Relaxed structures from a DFT study of CF2C(O)CC(CF3)O adsorbed on Ir(211)

They can include metastable forms and reference structures, such as a clean host or a free molecule. Learned potentials proposed many of the starting structures, and made any amorphous part.

A slab (C5F5Ir120O2), relaxed in rev-vdW-DF2 with the first 60 atoms held:
132
Lattice="13.643 0 0 -2.7286 13.3674 0 0 0 25" pbc="T T F"
Ir 6.822 0 6
Ir -0.273 1.337 6
Ir 6.276 2.674 6
Ir -0.819 4.01 6
Ir 5.73 5.347 6
Ir -1.364 6.684 6
Ir 5.184 8.02 6
Ir -1.91 9.357 6
Ir 4.639 10.694 6
Ir -2.456 12.031 6
Ir 2.183 0.446 6.788
Ir 8.732 1.782 6.788
Ir 1.637 3.119 6.788
Ir 8.186 4.456 6.788
Ir 1.091 5.792 6.788
Ir 7.64 7.129 6.788
Ir 0.546 8.466 6.788
Ir 7.094 9.803 6.788
Ir 0 11.139 6.788
Ir 6.549 12.476 6.788
Ir 11.187 0.891 7.575
Ir 4.093 2.228 7.575
Ir 10.642 3.565 7.575
Ir 3.547 4.901 7.575
Ir 10.096 6.238 7.575
Ir 3.002 7.575 7.575
Ir 9.55 8.912 7.575
Ir 2.456 10.248 7.575
Ir 9.004 11.585 7.575
Ir 1.91 12.922 7.575
Ir 0 0 8.363
Ir 6.549 1.337 8.363
Ir -0.546 2.674 8.363
Ir 6.003 4.01 8.363
Ir -1.091 5.347 8.363
Ir 5.457 6.684 8.363
Ir -1.637 8.02 8.363
Ir 4.912 9.357 8.363
Ir -2.183 10.694 8.363
Ir 4.366 12.031 8.363
Ir 9.004 0.446 9.151
Ir 1.91 1.782 9.151
Ir 8.459 3.119 9.151
Ir 1.364 4.456 9.151
Ir 7.913 5.792 9.151
Ir 0.819 7.129 9.151
Ir 7.367 8.466 9.151
Ir 0.273 9.803 9.151
Ir 6.822 11.139 9.151
Ir -0.273 12.476 9.151
Ir 4.366 0.891 9.938
Ir 10.914 2.228 9.938
Ir 3.82 3.565 9.938
Ir 10.369 4.901 9.938
Ir 3.274 6.238 9.938
Ir 9.823 7.575 9.938
Ir 2.729 8.912 9.938
Ir 9.277 10.248 9.938
Ir 2.183 11.585 9.938
Ir 8.732 12.922 9.938
Ir 13.341 1.334 10.719
Ir 6.249 2.67 10.722
Ir 12.796 4.011 10.717
Ir 5.706 5.343 10.721
Ir 12.25 6.679 10.717
Ir 5.16 8.017 10.722
Ir 11.702 9.346 10.719
Ir 4.614 10.69 10.722
Ir 11.16 12.021 10.71
Ir 4.068 13.362 10.723
Ir 2.141 0.439 11.462
Ir 8.697 1.776 11.453
Ir 1.596 3.113 11.459
Ir 8.152 4.448 11.46
Ir 1.055 5.786 11.456
Ir 7.609 7.126 11.457
Ir 0.508 8.458 11.455
Ir 7.062 9.8 11.455
Ir -0.039 11.13 11.458
Ir 6.52 12.468 11.458
Ir 11.196 0.897 12.267
Ir 4.092 2.229 12.262
Ir 10.654 3.562 12.269
Ir 3.553 4.904 12.262
Ir 10.099 6.242 12.271
Ir 3.004 7.576 12.259
Ir 9.55 8.933 12.295
Ir 2.463 10.251 12.262
Ir 9.018 11.581 12.286
Ir 1.914 12.923 12.263
Ir 6.534 1.341 13.139
Ir 13.088 2.676 13.129
Ir 5.996 4.01 13.143
Ir 12.548 5.348 13.138
Ir 5.45 6.684 13.143
Ir 12.004 8.021 13.141
Ir 4.905 9.355 13.146
Ir -2.177 10.693 13.116
Ir 4.373 12.032 13.143
Ir -2.725 13.364 13.099
Ir 8.967 0.464 13.782
Ir 1.888 1.778 13.788
Ir 8.44 3.106 13.785
Ir 1.345 4.454 13.783
Ir 7.879 5.791 13.777
Ir 0.798 7.127 13.781
Ir 7.351 8.465 13.782
Ir 0.259 9.8 13.782
Ir 6.806 11.124 13.783
Ir -0.284 12.474 13.783
Ir 4.263 0.872 14.505
Ir 3.716 3.545 14.505
Ir 10.255 4.9 14.503
Ir 3.171 6.22 14.503
Ir 9.72 7.525 14.506
Ir 2.629 8.891 14.503
Ir 2.085 11.565 14.504
Ir 8.606 12.899 14.518
Ir 10.819 2.224 14.564
Ir 9.213 10.23 14.569
C 9.569 13.039 16.214
O 9.868 10.684 16.4
C 12.731 1.065 16.533
C 11.602 2.129 16.491
O 0.253 1.389 16.665
F 12.081 3.325 16.928
C 10.011 11.891 16.865
F 10.587 1.766 17.351
F -1.564 11.911 18.026
C 10.737 11.919 18.216
F 10.419 13.02 18.928
F 10.42 10.839 18.955

A slab (C5F5Ir120O2), relaxed in rev-vdW-DF2 with the first 60 atoms held:
132
Lattice="13.643 0 0 -2.7286 13.3674 0 0 0 25" pbc="T T F"
Ir 6.822 0 6
Ir -0.273 1.337 6
Ir 6.276 2.674 6
Ir -0.819 4.01 6
Ir 5.73 5.347 6
Ir -1.364 6.684 6
Ir 5.184 8.02 6
Ir -1.91 9.357 6
Ir 4.639 10.694 6
Ir -2.456 12.031 6
Ir 2.183 0.446 6.788
Ir 8.732 1.782 6.788
Ir 1.637 3.119 6.788
Ir 8.186 4.456 6.788
Ir 1.091 5.792 6.788
Ir 7.64 7.129 6.788
Ir 0.546 8.466 6.788
Ir 7.094 9.803 6.788
Ir 0 11.139 6.788
Ir 6.549 12.476 6.788
Ir 11.187 0.891 7.575
Ir 4.093 2.228 7.575
Ir 10.642 3.565 7.575
Ir 3.547 4.901 7.575
Ir 10.096 6.238 7.575
Ir 3.002 7.575 7.575
Ir 9.55 8.912 7.575
Ir 2.456 10.248 7.575
Ir 9.004 11.585 7.575
Ir 1.91 12.922 7.575
Ir 0 0 8.363
Ir 6.549 1.337 8.363
Ir -0.546 2.674 8.363
Ir 6.003 4.01 8.363
Ir -1.091 5.347 8.363
Ir 5.457 6.684 8.363
Ir -1.637 8.02 8.363
Ir 4.912 9.357 8.363
Ir -2.183 10.694 8.363
Ir 4.366 12.031 8.363
Ir 9.004 0.446 9.151
Ir 1.91 1.782 9.151
Ir 8.459 3.119 9.151
Ir 1.364 4.456 9.151
Ir 7.913 5.792 9.151
Ir 0.819 7.129 9.151
Ir 7.367 8.466 9.151
Ir 0.273 9.803 9.151
Ir 6.822 11.139 9.151
Ir -0.273 12.476 9.151
Ir 4.366 0.891 9.938
Ir 10.914 2.228 9.938
Ir 3.82 3.565 9.938
Ir 10.369 4.901 9.938
Ir 3.274 6.238 9.938
Ir 9.823 7.575 9.938
Ir 2.729 8.912 9.938
Ir 9.277 10.248 9.938
Ir 2.183 11.585 9.938
Ir 8.732 12.922 9.938
Ir 13.34 1.34 10.721
Ir 6.247 2.67 10.721
Ir 12.802 3.994 10.722
Ir 5.715 5.343 10.718
Ir 12.25 6.682 10.706
Ir 5.162 8.011 10.718
Ir 11.708 9.352 10.711
Ir 4.616 10.689 10.72
Ir 11.158 12.024 10.716
Ir 4.066 13.362 10.72
Ir 6.516 12.474 11.45
Ir 2.143 0.444 11.457
Ir 8.697 1.778 11.46
Ir 1.575 3.119 11.498
Ir 8.153 4.443 11.455
Ir 1.053 5.776 11.473
Ir 7.607 7.119 11.46
Ir 0.508 8.456 11.455
Ir 7.06 9.795 11.458
Ir -0.037 11.132 11.451
Ir 3.006 7.573 12.249
Ir 11.177 0.89 12.257
Ir 4.091 2.235 12.257
Ir 10.642 3.571 12.255
Ir 3.525 4.898 12.266
Ir 10.102 6.232 12.272
Ir 9.554 8.912 12.261
Ir 2.457 10.249 12.253
Ir 9.009 11.597 12.285
Ir 1.915 12.92 12.256
Ir 12.541 5.369 13.031
Ir 6.552 1.341 13.137
Ir 5.988 4.018 13.137
Ir 5.449 6.679 13.139
Ir -1.638 8.023 13.139
Ir 4.903 9.344 13.135
Ir -2.182 10.691 13.135
Ir 4.352 12.009 13.14
Ir -2.711 13.358 13.078
Ir -0.514 2.655 13.302
Ir 8.938 0.397 13.767
Ir 1.946 1.756 13.792
Ir 8.432 3.128 13.788
Ir 7.911 5.773 13.779
Ir 0.817 7.146 13.777
Ir 7.336 8.455 13.777
Ir 0.248 9.8 13.778
Ir 6.815 11.149 13.782
Ir -0.277 12.467 13.783
Ir 1.353 4.489 13.977
Ir 4.299 0.862 14.502
Ir 3.773 3.534 14.512
Ir 3.219 6.267 14.51
Ir 9.712 7.572 14.502
Ir 2.637 8.911 14.498
Ir 9.175 10.193 14.502
Ir 2.09 11.558 14.5
Ir 8.654 12.895 14.533
Ir 10.706 2.196 14.582
Ir 10.293 4.912 14.567
C 12.591 2.698 15.29
C -0.783 4.059 15.784
O 11.981 4.956 15.906
O 12.54 0.301 15.966
C 0.681 4.405 15.97
C 12.158 1.583 16.127
F 1.308 3.417 16.702
F 0.829 5.561 16.679
C 11.75 1.811 17.592
F 11.255 3.049 17.813
F 10.816 0.916 17.968
F 12.828 1.653 18.395

A slab (C5F5Ir120O2), relaxed in rev-vdW-DF2 with the first 60 atoms held:
132
Lattice="13.643 0 0 -2.7286 13.3674 0 0 0 25" pbc="T T F"
Ir 6.822 0 6
Ir -0.273 1.337 6
Ir 6.276 2.674 6
Ir -0.819 4.01 6
Ir 5.73 5.347 6
Ir -1.364 6.684 6
Ir 5.184 8.02 6
Ir -1.91 9.357 6
Ir 4.639 10.694 6
Ir -2.456 12.031 6
Ir 2.183 0.446 6.788
Ir 8.732 1.782 6.788
Ir 1.637 3.119 6.788
Ir 8.186 4.456 6.788
Ir 1.091 5.792 6.788
Ir 7.64 7.129 6.788
Ir 0.546 8.466 6.788
Ir 7.094 9.803 6.788
Ir 0 11.139 6.788
Ir 6.549 12.476 6.788
Ir 11.187 0.891 7.575
Ir 4.093 2.228 7.575
Ir 10.642 3.565 7.575
Ir 3.547 4.901 7.575
Ir 10.096 6.238 7.575
Ir 3.002 7.575 7.575
Ir 9.55 8.912 7.575
Ir 2.456 10.248 7.575
Ir 9.004 11.585 7.575
Ir 1.91 12.922 7.575
Ir 0 0 8.363
Ir 6.549 1.337 8.363
Ir -0.546 2.674 8.363
Ir 6.003 4.01 8.363
Ir -1.091 5.347 8.363
Ir 5.457 6.684 8.363
Ir -1.637 8.02 8.363
Ir 4.912 9.357 8.363
Ir -2.183 10.694 8.363
Ir 4.366 12.031 8.363
Ir 9.004 0.446 9.151
Ir 1.91 1.782 9.151
Ir 8.459 3.119 9.151
Ir 1.364 4.456 9.151
Ir 7.913 5.792 9.151
Ir 0.819 7.129 9.151
Ir 7.367 8.466 9.151
Ir 0.273 9.803 9.151
Ir 6.822 11.139 9.151
Ir -0.273 12.476 9.151
Ir 4.366 0.891 9.938
Ir 10.914 2.228 9.938
Ir 3.82 3.565 9.938
Ir 10.369 4.901 9.938
Ir 3.274 6.238 9.938
Ir 9.823 7.575 9.938
Ir 2.729 8.912 9.938
Ir 9.277 10.248 9.938
Ir 2.183 11.585 9.938
Ir 8.732 12.922 9.938
Ir 13.346 1.331 10.711
Ir 6.253 2.668 10.722
Ir 12.799 4.001 10.707
Ir 5.704 5.345 10.72
Ir 12.253 6.69 10.723
Ir 5.165 8.015 10.716
Ir 11.706 9.343 10.725
Ir 4.614 10.686 10.723
Ir 11.158 12.03 10.713
Ir 4.071 13.362 10.72
Ir 2.148 0.438 11.45
Ir 8.7 1.777 11.458
Ir 1.598 3.112 11.456
Ir 8.152 4.45 11.45
Ir 1.049 5.796 11.473
Ir 7.604 7.118 11.46
Ir 0.491 8.447 11.496
Ir 7.06 9.794 11.451
Ir -0.041 11.127 11.457
Ir 6.515 12.467 11.46
Ir 11.191 0.89 12.261
Ir 4.094 2.226 12.254
Ir 10.648 3.575 12.272
Ir 3.552 4.905 12.254
Ir 10.093 6.235 12.252
Ir 2.981 7.572 12.265
Ir 9.542 8.918 12.259
Ir 2.456 10.245 12.255
Ir 9.014 11.583 12.27
Ir 1.918 12.926 12.255
Ir 12.552 5.328 13.041
Ir -0.001 0.006 13.138
Ir 6.546 1.333 13.139
Ir -0.547 2.674 13.14
Ir 5.992 3.998 13.138
Ir 5.454 6.686 13.141
Ir 4.895 9.362 13.146
Ir -2.176 10.715 13.086
Ir 4.365 12.032 13.135
Ir -1.641 8.057 13.331
Ir 8.975 0.442 13.778
Ir 1.888 1.777 13.779
Ir 8.455 3.13 13.78
Ir 1.365 4.444 13.775
Ir 7.886 5.75 13.78
Ir 7.301 8.481 13.778
Ir 0.284 9.84 13.788
Ir 6.836 11.116 13.784
Ir -0.281 12.483 13.783
Ir 0.805 7.102 13.95
Ir 4.27 0.88 14.5
Ir 10.819 2.185 14.502
Ir 3.732 3.532 14.498
Ir 3.224 6.195 14.507
Ir 9.632 7.523 14.481
Ir 2.667 8.921 14.509
Ir 9.24 10.245 14.544
Ir 2.104 11.583 14.503
Ir 8.621 12.928 14.502
Ir 10.302 4.875 14.563
C 11.418 7.911 15.474
C -1.379 6.761 15.833
O 11.82 5.577 15.902
C 0.135 6.952 15.936
O 10.433 10.013 16.169
C 11.149 8.97 16.399
F 0.69 5.925 16.646
F 0.43 8.105 16.64
C 11.548 8.914 17.89
F -1.13 9.814 18.165
F 11.982 7.687 18.257
F 10.477 9.207 18.656

A slab (C5F5Ir120O2), relaxed in rev-vdW-DF2 with the first 60 atoms held:
132
Lattice="13.643 0 0 -2.7286 13.3674 0 0 0 25" pbc="T T F"
Ir 6.822 0 6
Ir -0.273 1.337 6
Ir 6.276 2.674 6
Ir -0.819 4.01 6
Ir 5.73 5.347 6
Ir -1.364 6.684 6
Ir 5.184 8.02 6
Ir -1.91 9.357 6
Ir 4.639 10.694 6
Ir -2.456 12.031 6
Ir 2.183 0.446 6.788
Ir 8.732 1.782 6.788
Ir 1.637 3.119 6.788
Ir 8.186 4.456 6.788
Ir 1.091 5.792 6.788
Ir 7.64 7.129 6.788
Ir 0.546 8.466 6.788
Ir 7.094 9.803 6.788
Ir 0 11.139 6.788
Ir 6.549 12.476 6.788
Ir 11.187 0.891 7.575
Ir 4.093 2.228 7.575
Ir 10.642 3.565 7.575
Ir 3.547 4.901 7.575
Ir 10.096 6.238 7.575
Ir 3.002 7.575 7.575
Ir 9.55 8.912 7.575
Ir 2.456 10.248 7.575
Ir 9.004 11.585 7.575
Ir 1.91 12.922 7.575
Ir 0 0 8.363
Ir 6.549 1.337 8.363
Ir -0.546 2.674 8.363
Ir 6.003 4.01 8.363
Ir -1.091 5.347 8.363
Ir 5.457 6.684 8.363
Ir -1.637 8.02 8.363
Ir 4.912 9.357 8.363
Ir -2.183 10.694 8.363
Ir 4.366 12.031 8.363
Ir 9.004 0.446 9.151
Ir 1.91 1.782 9.151
Ir 8.459 3.119 9.151
Ir 1.364 4.456 9.151
Ir 7.913 5.792 9.151
Ir 0.819 7.129 9.151
Ir 7.367 8.466 9.151
Ir 0.273 9.803 9.151
Ir 6.822 11.139 9.151
Ir -0.273 12.476 9.151
Ir 4.366 0.891 9.938
Ir 10.914 2.228 9.938
Ir 3.82 3.565 9.938
Ir 10.369 4.901 9.938
Ir 3.274 6.238 9.938
Ir 9.823 7.575 9.938
Ir 2.729 8.912 9.938
Ir 9.277 10.248 9.938
Ir 2.183 11.585 9.938
Ir 8.732 12.922 9.938
Ir 13.343 1.332 10.712
Ir 6.253 2.669 10.723
Ir 12.798 3.995 10.708
Ir 5.705 5.342 10.72
Ir 12.252 6.679 10.714
Ir 5.156 8.016 10.722
Ir 11.708 9.342 10.722
Ir 4.613 10.69 10.724
Ir 11.161 12.03 10.709
Ir 4.069 13.363 10.72
Ir 2.144 0.44 11.451
Ir 8.699 1.779 11.462
Ir 1.602 3.11 11.452
Ir 8.153 4.452 11.453
Ir 1.053 5.785 11.456
Ir 7.605 7.125 11.459
Ir 0.485 8.464 11.495
Ir 7.057 9.798 11.454
Ir -0.041 11.126 11.471
Ir 6.512 12.471 11.46
Ir 9.545 8.919 12.246
Ir 11.188 0.895 12.267
Ir 4.097 2.229 12.257
Ir 10.647 3.576 12.277
Ir 3.557 4.901 12.258
Ir 10.092 6.23 12.258
Ir 3.006 7.578 12.259
Ir 2.433 10.246 12.271
Ir 9.013 11.59 12.268
Ir 1.916 12.923 12.257
Ir -0.001 0.005 13.136
Ir 6.548 1.336 13.139
Ir -0.543 2.67 13.14
Ir 5.998 4.001 13.147
Ir -1.076 5.329 13.077
Ir 5.464 6.684 13.135
Ir 4.894 9.368 13.136
Ir 11.439 10.708 13.062
Ir 4.359 12.036 13.134
Ir -1.627 7.992 13.26
Ir 8.98 0.442 13.782
Ir 1.89 1.778 13.779
Ir 8.461 3.146 13.786
Ir 1.359 4.449 13.782
Ir 7.876 5.764 13.787
Ir 0.846 7.101 13.79
Ir 7.319 8.494 13.784
Ir 6.81 11.129 13.786
Ir -0.282 12.492 13.776
Ir 0.245 9.807 13.855
Ir 4.27 0.882 14.502
Ir 10.817 2.188 14.506
Ir 3.728 3.539 14.501
Ir 3.2 6.21 14.504
Ir 9.644 7.557 14.466
Ir 2.66 8.89 14.508
Ir 2.098 11.585 14.507
Ir 8.628 12.924 14.506
Ir 10.351 4.896 14.554
Ir 9.215 10.25 14.563
C 11.424 7.928 15.425
O -0.849 9.891 15.799
C 11.672 9.33 15.858
O 11.456 5.624 16.127
C 11.836 6.835 16.263
C 10.442 10.146 16.264
F 10.814 11.361 16.753
F 0.365 7.382 17.092
F 9.742 9.51 17.269
C -0.895 7.064 17.487
F -1.36 8.094 18.236
F -0.825 5.977 18.262
